Relaxed structures from a DFT study of the Σ13 (510)[001] symmetric tilt grain boundary in fcc Rh

They can include metastable forms and reference structures, such as a clean host or a free molecule. Learned potentials proposed many of the starting structures, and made any amorphous part.

One form of the boundary (Rh64), relaxed in r2SCAN:
64
Lattice="3.8006 0 0 0 9.6897 0 0 0 24.518" pbc="T T T"
Rh 0 6.708 0.248
Rh 1.9 4.845 0.635
Rh 0 2.982 1.022
Rh 1.9 1.135 1.354
Rh 0 8.953 1.748
Rh 1.9 7.064 2.134
Rh 0 5.219 2.51
Rh 1.9 3.37 2.886
Rh 0 1.515 3.236
Rh 1.9 9.352 3.578
Rh 0 7.43 3.961
Rh 1.9 5.557 4.433
Rh 0 3.797 4.783
Rh 1.9 1.844 5.067
Rh 0 9.624 5.453
Rh 1.9 7.795 5.623
Rh 0 2.179 6.764
Rh 1.9 4.027 6.764
Rh 0 5.957 6.764
Rh 1.9 7.795 7.906
Rh 0 9.624 8.076
Rh 1.9 1.844 8.461
Rh 0 3.797 8.746
Rh 1.9 5.557 9.096
Rh 0 7.43 9.567
Rh 1.9 9.352 9.951
Rh 0 1.515 10.293
Rh 1.9 3.37 10.643
Rh 0 5.219 11.019
Rh 1.9 7.064 11.395
Rh 0 8.953 11.781
Rh 1.9 1.135 12.174
Rh 0 2.982 12.507
Rh 1.9 4.845 12.894
Rh 0 6.708 13.281
Rh 1.9 8.554 13.613
Rh 0 0.736 14.007
Rh 1.9 2.626 14.393
Rh 0 4.471 14.769
Rh 1.9 6.32 15.145
Rh 0 8.174 15.495
Rh 1.9 0.338 15.837
Rh 0 2.259 16.22
Rh 1.9 4.133 16.692
Rh 0 5.893 17.042
Rh 1.9 7.846 17.326
Rh 0 0.065 17.712
Rh 1.9 1.895 17.882
Rh 0 3.733 19.023
Rh 1.9 5.663 19.023
Rh 0 7.511 19.023
Rh 1.9 1.895 20.165
Rh 0 0.065 20.335
Rh 1.9 7.846 20.72
Rh 0 5.893 21.005
Rh 1.9 4.133 21.355
Rh 0 2.259 21.826
Rh 1.9 0.338 22.21
Rh 0 8.174 22.552
Rh 1.9 6.32 22.902
Rh 0 4.471 23.278
Rh 1.9 2.626 23.654
Rh 0 0.736 24.04
Rh 1.9 8.554 24.433

One form of the boundary (Rh126), relaxed in r2SCAN:
126
Lattice="7.6012 0 0 0 9.6897 0 0 0 24.0667" pbc="T T T"
Rh 0.948 7.617 0.196
Rh 4.753 7.612 0.191
Rh 2.85 5.774 0.539
Rh 6.651 5.752 0.571
Rh 0.95 3.89 0.896
Rh 4.752 3.873 0.927
Rh 2.85 2.029 1.289
Rh 6.653 2.027 1.28
Rh 0.972 0.182 1.662
Rh 4.73 0.185 1.672
Rh 2.853 7.989 2.05
Rh 6.649 7.988 2.045
Rh 0.946 6.119 2.427
Rh 4.755 6.115 2.43
Rh 2.847 4.293 2.727
Rh 6.656 4.267 2.799
Rh 0.944 2.418 3.155
Rh 4.758 2.42 3.165
Rh 6.652 0.545 3.476
Rh 2.852 0.567 3.557
Rh 0.953 8.338 3.873
Rh 4.748 8.334 3.878
Rh 2.851 6.455 4.296
Rh 6.65 6.453 4.312
Rh 4.764 4.746 4.75
Rh 0.937 4.75 4.752
Rh 2.849 2.959 4.884
Rh 6.653 2.786 5.003
Rh 0.784 0.802 5.4
Rh 4.913 0.801 5.396
Rh 2.851 8.579 5.596
Rh 6.651 8.597 5.593
Rh 2.85 1.3 6.711
Rh 0.966 3.086 6.739
Rh 4.735 3.085 6.739
Rh 2.85 5.018 6.741
Rh 6.65 4.983 6.737
Rh 0.963 6.982 6.969
Rh 4.736 6.979 6.995
Rh 6.653 8.751 7.933
Rh 2.847 8.718 7.956
Rh 0.837 0.879 8.148
Rh 4.861 0.876 8.148
Rh 6.652 2.824 8.505
Rh 2.848 2.922 8.606
Rh 0.941 4.743 8.756
Rh 4.759 4.738 8.758
Rh 2.851 6.49 9.143
Rh 6.651 6.495 9.115
Rh 0.944 8.376 9.636
Rh 4.757 8.371 9.629
Rh 2.851 0.612 10.003
Rh 6.651 0.602 10.042
Rh 0.94 2.468 10.364
Rh 4.76 2.468 10.352
Rh 2.846 4.337 10.742
Rh 6.656 4.326 10.695
Rh 0.949 6.163 11.066
Rh 4.751 6.158 11.063
Rh 2.853 8.023 11.45
Rh 6.648 8.024 11.455
Rh 4.734 0.216 11.841
Rh 0.967 0.214 11.852
Rh 2.849 2.077 12.224
Rh 6.653 2.073 12.229
Rh 0.95 3.938 12.604
Rh 4.751 3.916 12.573
Rh 6.652 5.799 12.93
Rh 2.849 5.817 12.96
Rh 0.948 7.662 13.313
Rh 4.751 7.661 13.323
Rh 2.871 9.505 13.705
Rh 6.63 9.508 13.695
Rh 0.952 1.702 14.078
Rh 4.749 1.7 14.083
Rh 2.846 3.575 14.464
Rh 6.655 3.571 14.46
Rh 0.946 5.423 14.832
Rh 4.755 5.397 14.76
Rh 2.844 7.269 15.199
Rh 6.657 7.271 15.188
Rh 0.949 9.144 15.509
Rh 4.749 9.123 15.59
Rh 2.853 1.356 15.911
Rh 6.648 1.352 15.906
Rh 0.951 3.237 16.345
Rh 4.75 3.235 16.329
Rh 2.837 4.944 16.783
Rh 6.664 4.939 16.786
Rh 4.752 6.73 16.917
Rh 0.949 6.903 17.036
Rh 2.688 8.889 17.429
Rh 6.818 8.887 17.433
Rh 0.95 1.092 17.626
Rh 4.751 1.111 17.629
Rh 4.751 8.389 18.744
Rh 0.951 4.707 18.771
Rh 4.751 4.672 18.774
Rh 2.866 6.604 18.773
Rh 6.636 6.603 18.773
Rh 2.865 2.711 19.029
Rh 6.638 2.708 19.003
Rh 0.948 0.939 19.966
Rh 4.754 0.972 19.99
Rh 2.74 8.814 20.181
Rh 6.764 8.811 20.182
Rh 0.949 6.866 20.538
Rh 4.753 6.768 20.64
Rh 6.66 4.947 20.789
Rh 2.842 4.951 20.791
Rh 0.951 3.195 21.148
Rh 4.75 3.2 21.176
Rh 2.844 1.318 21.662
Rh 6.657 1.314 21.669
Rh 4.75 9.078 22.036
Rh 0.95 9.088 22.075
Rh 2.841 7.222 22.386
Rh 6.661 7.222 22.398
Rh 0.946 5.364 22.729
Rh 4.755 5.352 22.776
Rh 2.85 3.532 23.097
Rh 6.652 3.526 23.1
Rh 0.954 1.666 23.488
Rh 4.748 1.667 23.484
Rh 2.868 9.474 23.874
Rh 6.634 9.475 23.886

One form of the boundary (Rh128), relaxed in r2SCAN:
128
Lattice="7.6012 0 0 0 9.6897 0 0 0 24.549" pbc="T T T"
Rh 0.002 4.179 0.181
Rh 3.799 4.179 0.181
Rh 1.9 2.303 0.573
Rh 5.701 2.317 0.559
Rh 0.004 0.443 0.933
Rh 3.797 0.443 0.933
Rh 1.9 8.289 1.338
Rh 5.701 8.28 1.274
Rh 0.007 6.435 1.644
Rh 3.794 6.435 1.644
Rh 5.701 4.587 1.973
Rh 1.9 4.543 2.05
Rh 0.05 2.665 2.436
Rh 3.751 2.665 2.436
Rh 5.701 0.795 2.804
Rh 1.9 0.843 2.879
Rh 3.815 8.671 3.183
Rh 7.587 8.671 3.183
Rh 1.9 6.767 3.499
Rh 5.701 6.796 3.468
Rh 3.804 4.898 3.834
Rh 7.598 4.898 3.834
Rh 5.701 3.046 4.031
Rh 1.9 3.117 4.491
Rh 3.854 1.216 4.794
Rh 7.548 1.216 4.794
Rh 1.9 8.975 5.008
Rh 5.701 9.027 5.087
Rh 3.806 7.069 5.287
Rh 7.596 7.069 5.287
Rh 5.701 5.267 5.656
Rh 5.701 2.707 6.352
Rh 0.44 4.463 6.352
Rh 3.361 4.463 6.352
Rh 1.9 1.403 6.597
Rh 1.9 6.645 6.946
Rh 5.701 7.4 7.045
Rh 0.325 8.997 7.054
Rh 3.476 8.997 7.054
Rh 5.701 0.543 7.609
Rh 0.057 2.462 8.002
Rh 3.743 2.462 8.002
Rh 5.701 4.43 8.267
Rh 1.9 4.374 8.44
Rh 3.852 6.275 8.665
Rh 7.55 6.275 8.665
Rh 1.9 8.15 9.068
Rh 5.701 8.111 9.338
Rh 3.808 0.274 9.485
Rh 7.594 0.274 9.485
Rh 1.9 2.135 9.844
Rh 5.701 2.155 9.82
Rh 3.831 4.031 10.187
Rh 7.571 4.031 10.187
Rh 1.9 5.904 10.562
Rh 5.701 5.858 10.602
Rh 0.03 7.742 10.985
Rh 3.771 7.742 10.985
Rh 1.9 9.617 11.315
Rh 5.701 9.656 11.385
Rh 3.802 1.801 11.698
Rh 7.6 1.801 11.698
Rh 1.9 3.657 12.022
Rh 5.701 3.639 12.08
Rh 3.803 5.511 12.455
Rh 7.599 5.511 12.455
Rh 1.9 7.372 12.833
Rh 5.701 7.387 12.847
Rh 3.805 9.247 13.207
Rh 7.597 9.247 13.207
Rh 1.9 1.41 13.548
Rh 5.701 1.401 13.612
Rh 3.807 3.255 13.918
Rh 7.594 3.255 13.918
Rh 1.9 5.103 14.247
Rh 5.701 5.146 14.325
Rh 3.85 7.025 14.711
Rh 7.552 7.025 14.711
Rh 1.9 8.895 15.079
Rh 5.701 8.847 15.153
Rh 0.015 1.019 15.457
Rh 3.786 1.019 15.457
Rh 1.9 2.894 15.742
Rh 5.701 2.923 15.774
Rh 0.003 4.791 16.108
Rh 3.797 4.791 16.108
Rh 1.9 6.643 16.305
Rh 5.701 6.573 16.765
Rh 0.053 8.474 17.069
Rh 3.748 8.474 17.069
Rh 5.701 0.715 17.282
Rh 1.9 0.663 17.361
Rh 0.005 2.621 17.562
Rh 3.795 2.621 17.562
Rh 1.9 4.423 17.93
Rh 4.24 5.227 18.626
Rh 7.161 5.227 18.626
Rh 1.9 6.983 18.626
Rh 5.701 8.287 18.871
Rh 5.701 3.045 19.22
Rh 4.126 0.693 19.328
Rh 7.276 0.693 19.328
Rh 1.9 2.289 19.32
Rh 1.9 9.147 19.883
Rh 3.858 7.228 20.277
Rh 7.544 7.228 20.277
Rh 1.9 5.259 20.541
Rh 5.701 5.316 20.714
Rh 0.051 3.415 20.939
Rh 3.75 3.415 20.939
Rh 5.701 1.54 21.343
Rh 1.9 1.579 21.613
Rh 0.007 9.416 21.76
Rh 3.793 9.416 21.76
Rh 1.9 7.534 22.094
Rh 5.701 7.555 22.118
Rh 0.03 5.658 22.462
Rh 3.771 5.658 22.462
Rh 5.701 3.786 22.837
Rh 1.9 3.832 22.876
Rh 3.83 1.948 23.259
Rh 7.572 1.948 23.259
Rh 5.701 0.073 23.59
Rh 1.9 0.033 23.66
Rh 0.001 7.889 23.973
Rh 3.799 7.889 23.973
Rh 5.701 6.032 24.296
Rh 1.9 6.05 24.354

One form of the boundary (Rh64), relaxed in r2SCAN:
64
Lattice="3.8006 0 0 0 9.6897 0 0 0 24.518" pbc="T T T"
Rh 0 6.36 0.195
Rh 1.9 4.507 0.538
Rh 0 2.586 0.921
Rh 1.9 0.712 1.393
Rh 0 8.642 1.742
Rh 1.9 6.689 2.027
Rh 0 4.779 2.412
Rh 1.9 2.95 2.583
Rh 0 1.112 3.724
Rh 0 7.024 3.724
Rh 1.9 8.872 3.724
Rh 1.9 2.95 4.865
Rh 0 4.779 5.036
Rh 1.9 6.689 5.421
Rh 0 8.642 5.706
Rh 1.9 0.712 6.055
Rh 0 2.586 6.527
Rh 1.9 4.507 6.91
Rh 0 6.36 7.252
Rh 1.9 8.215 7.602
Rh 0 0.374 7.978
Rh 1.9 2.219 8.354
Rh 0 4.109 8.74
Rh 1.9 5.98 9.134
Rh 0 7.827 9.466
Rh 1.9 0 9.853
Rh 0 1.863 10.24
Rh 1.9 3.71 10.573
Rh 0 5.581 10.966
Rh 1.9 7.471 11.352
Rh 0 9.316 11.728
Rh 1.9 1.475 12.105
Rh 0 3.33 12.454
Rh 1.9 5.182 12.797
Rh 0 7.104 13.18
Rh 1.9 8.978 13.652
Rh 0 1.048 14.001
Rh 1.9 3.001 14.286
Rh 0 4.91 14.671
Rh 1.9 6.739 14.842
Rh 1.9 0.818 15.983
Rh 0 2.666 15.983
Rh 0 8.577 15.983
Rh 1.9 6.739 17.124
Rh 0 4.91 17.295
Rh 1.9 3.001 17.68
Rh 0 1.048 17.965
Rh 1.9 8.978 18.314
Rh 0 7.104 18.786
Rh 1.9 5.182 19.169
Rh 0 3.33 19.511
Rh 1.9 1.475 19.861
Rh 0 9.316 20.237
Rh 1.9 7.471 20.613
Rh 0 5.581 20.999
Rh 1.9 3.71 21.393
Rh 0 1.863 21.725
Rh 1.9 0 22.112
Rh 0 7.827 22.499
Rh 1.9 5.98 22.832
Rh 0 4.109 23.225
Rh 1.9 2.219 23.611
Rh 0 0.374 23.987
Rh 1.9 8.215 24.364

One form of the boundary (Rh64), relaxed in r2SCAN:
64
Lattice="3.8006 0 0 0 9.6897 0 0 0 24.4738" pbc="T T T"
Rh 0.95 7.668 0.192
Rh 2.85 5.818 0.547
Rh 0.95 3.941 0.908
Rh 2.85 2.096 1.255
Rh 0.95 0.225 1.636
Rh 2.85 8.029 2.062
Rh 0.95 6.167 2.447
Rh 2.85 4.349 2.783
Rh 0.95 2.501 3.114
Rh 2.85 0.618 3.438
Rh 0.95 8.368 3.873
Rh 2.85 6.496 4.416
Rh 0.95 4.755 4.797
Rh 2.85 2.904 4.942
Rh 0.95 0.917 5.215
Rh 2.85 8.756 5.587
Rh 0.95 7.032 6.443
Rh 2.85 1.277 6.846
Rh 0.95 3.069 6.859
Rh 2.85 5.022 6.889
Rh 2.85 8.579 8.028
Rh 0.95 0.823 8.451
Rh 2.85 2.854 8.769
Rh 0.95 4.732 8.898
Rh 2.85 6.441 9.358
Rh 0.95 8.313 9.804
Rh 2.85 0.53 10.22
Rh 0.95 2.425 10.571
Rh 2.85 4.273 10.929
Rh 0.95 6.099 11.243
Rh 2.85 7.969 11.633
Rh 0.95 0.167 12.05
Rh 2.85 2.022 12.429
Rh 0.95 3.872 12.784
Rh 2.85 5.748 13.145
Rh 0.95 7.594 13.491
Rh 2.85 9.465 13.873
Rh 0.95 1.661 14.299
Rh 2.85 3.523 14.684
Rh 0.95 5.341 15.02
Rh 2.85 7.188 15.351
Rh 0.95 9.072 15.675
Rh 2.85 1.322 16.11
Rh 0.95 3.194 16.652
Rh 2.85 4.934 17.034
Rh 0.95 6.786 17.179
Rh 2.85 8.773 17.452
Rh 0.95 0.934 17.824
Rh 2.85 2.658 18.68
Rh 0.95 4.668 19.126
Rh 2.85 6.62 19.096
Rh 0.95 8.412 19.083
Rh 0.95 1.111 20.265
Rh 2.85 8.867 20.688
Rh 0.95 6.836 21.006
Rh 2.85 4.958 21.135
Rh 0.95 3.248 21.595
Rh 2.85 1.377 22.041
Rh 0.95 9.16 22.457
Rh 2.85 7.265 22.808
Rh 0.95 5.416 23.166
Rh 2.85 3.59 23.48
Rh 0.95 1.721 23.87
Rh 2.85 9.523 24.287

One form of the boundary (Rh126), relaxed in r2SCAN:
126
Lattice="7.6012 0 0 0 9.6897 0 0 0 24.0922" pbc="T T T"
Rh 1.9 3.903 0.215
Rh 5.701 3.914 0.235
Rh 3.803 2.044 0.61
Rh 7.599 2.044 0.61
Rh 1.9 0.2 0.919
Rh 5.701 0.173 0.961
Rh 0.001 8.012 1.285
Rh 3.799 8.012 1.285
Rh 5.701 6.181 1.635
Rh 1.9 6.166 1.664
Rh 0.046 4.273 2.06
Rh 3.755 4.273 2.06
Rh 1.9 2.383 2.511
Rh 5.701 2.361 2.48
Rh 3.815 0.556 2.84
Rh 7.587 0.556 2.84
Rh 1.9 8.474 3.1
Rh 5.701 8.42 3.187
Rh 0.002 6.505 3.488
Rh 3.798 6.505 3.488
Rh 5.701 4.64 3.702
Rh 1.9 4.632 3.952
Rh 0.019 2.714 4.302
Rh 3.782 2.714 4.302
Rh 1.9 7.049 5.118
Rh 3.838 8.818 5.077
Rh 7.564 8.818 5.077
Rh 1.9 1.06 5.162
Rh 5.701 1.108 5.238
Rh 5.701 6.79 5.228
Rh 4.388 4.511 5.865
Rh 7.014 4.511 5.865
Rh 1.9 4.93 6.519
Rh 0.054 6.852 6.868
Rh 3.747 6.852 6.868
Rh 5.701 8.737 7.016
Rh 1.9 8.784 7.016
Rh 3.806 0.943 7.166
Rh 7.596 0.943 7.166
Rh 5.701 2.857 7.501
Rh 1.9 2.69 7.659
Rh 0.004 4.642 8.29
Rh 3.797 4.642 8.29
Rh 5.701 6.529 8.589
Rh 1.9 6.547 8.657
Rh 3.803 8.432 8.907
Rh 7.599 8.432 8.907
Rh 1.9 0.561 9.223
Rh 5.701 0.608 9.162
Rh 3.802 2.385 9.545
Rh 7.6 2.385 9.545
Rh 1.9 4.263 10.028
Rh 5.701 4.291 10.019
Rh 3.809 6.184 10.434
Rh 7.592 6.184 10.434
Rh 1.9 8.035 10.796
Rh 5.701 8.037 10.758
Rh 3.803 0.196 11.127
Rh 7.598 0.196 11.127
Rh 5.701 2.054 11.438
Rh 1.9 2.049 11.46
Rh -0.001 3.914 11.846
Rh 3.801 3.914 11.846
Rh 1.9 5.776 12.282
Rh 5.701 5.787 12.261
Rh 0.003 7.645 12.657
Rh 3.798 7.645 12.657
Rh 1.9 9.516 13.007
Rh 5.701 9.489 12.966
Rh 3.802 1.678 13.331
Rh 7.6 1.678 13.331
Rh 1.9 3.508 13.681
Rh 5.701 3.523 13.71
Rh 3.846 5.417 14.106
Rh 7.556 5.417 14.106
Rh 1.9 7.329 14.526
Rh 5.701 7.307 14.557
Rh 0.015 9.134 14.886
Rh 3.786 9.134 14.886
Rh 5.701 1.215 15.146
Rh 1.9 1.27 15.233
Rh 3.803 3.185 15.534
Rh 7.599 3.185 15.534
Rh 1.9 5.049 15.748
Rh 5.701 5.058 15.998
Rh 3.819 6.976 16.348
Rh 7.583 6.976 16.348
Rh 0.038 0.872 17.124
Rh 3.763 0.872 17.124
Rh 5.701 2.641 17.164
Rh 5.701 8.63 17.208
Rh 1.9 2.899 17.274
Rh 1.9 8.582 17.284
Rh 0.588 5.179 17.912
Rh 3.213 5.179 17.912
Rh 5.701 4.76 18.566
Rh 3.854 2.838 18.914
Rh 7.547 2.838 18.914
Rh 5.701 0.905 19.062
Rh 1.9 0.952 19.062
Rh 0.006 8.746 19.212
Rh 3.795 8.746 19.212
Rh 1.9 6.833 19.547
Rh 5.701 7 19.706
Rh 3.804 5.048 20.336
Rh 7.597 5.048 20.336
Rh 1.9 3.16 20.636
Rh 5.701 3.143 20.703
Rh 0.003 1.258 20.953
Rh 3.798 1.258 20.953
Rh 1.9 9.082 21.208
Rh 5.701 9.128 21.269
Rh 0.001 7.305 21.591
Rh 3.799 7.305 21.591
Rh 1.9 5.398 22.065
Rh 5.701 5.427 22.074
Rh 0.009 3.505 22.48
Rh 3.792 3.505 22.48
Rh 1.9 1.653 22.804
Rh 5.701 1.655 22.842
Rh 0.003 9.494 23.173
Rh 3.798 9.494 23.173
Rh 1.9 7.636 23.484
Rh 5.701 7.641 23.506
Rh 0.001 5.775 23.892
Rh 3.8 5.775 23.892

The cleaved cell (Rh64, net moment 1.5 μB), relaxed in r2SCAN:
64
Lattice="3.8006 0 0 0 9.6897 0 0 0 37.518" pbc="T T F"
Rh 0.002 2.3 7
Rh 1.903 4.123 7.335
Rh 0.002 5.962 7.684
Rh 1.903 7.852 8.033
Rh 0.002 0.035 8.357
Rh 1.903 1.864 8.688
Rh 0.002 3.762 9.111
Rh 1.903 5.648 9.478
Rh 0.002 7.499 9.806
Rh 1.903 9.359 10.186
Rh 0.002 1.531 10.566
Rh 1.903 3.393 10.96
Rh 0.002 5.244 11.333
Rh 1.903 7.105 11.692
Rh 0.002 8.974 12.056
Rh 1.903 1.138 12.439
Rh 0.002 2.99 12.799
Rh 1.903 4.865 13.212
Rh 0.002 6.736 13.579
Rh 1.903 8.584 13.907
Rh 0.002 0.756 14.298
Rh 1.903 2.636 14.676
Rh 0.002 4.489 15.059
Rh 1.903 6.344 15.436
Rh 0.002 8.198 15.794
Rh 1.903 0.362 16.142
Rh 0.002 2.275 16.509
Rh 1.903 4.146 16.956
Rh 0.002 5.898 17.335
Rh 1.903 7.857 17.624
Rh 0.002 0.079 18.011
Rh 1.903 1.936 18.177
Rh 1.903 5.647 19.31
Rh 0.002 7.498 19.317
Rh 0.002 3.715 19.419
Rh 1.903 1.84 20.457
Rh 0.002 0.032 20.637
Rh 1.903 7.819 21.021
Rh 0.002 5.876 21.299
Rh 1.903 4.103 21.628
Rh 0.002 2.232 22.121
Rh 1.903 0.307 22.512
Rh 0.002 8.148 22.852
Rh 1.903 6.292 23.195
Rh 0.002 4.442 23.563
Rh 1.903 2.598 23.938
Rh 0.002 0.711 24.332
Rh 1.903 8.521 24.737
Rh 0.002 6.671 25.064
Rh 1.903 4.822 25.437
Rh 0.002 2.965 25.826
Rh 1.903 1.101 26.187
Rh 0.002 8.934 26.559
Rh 1.903 7.062 26.951
Rh 0.002 5.211 27.326
Rh 1.903 3.353 27.707
Rh 0.002 1.502 28.042
Rh 1.903 9.301 28.404
Rh 0.002 7.403 28.83
Rh 1.903 5.573 29.157
Rh 0.002 3.703 29.482
Rh 1.903 1.813 29.832
Rh 0.002 9.663 30.18
Rh 1.903 7.84 30.518
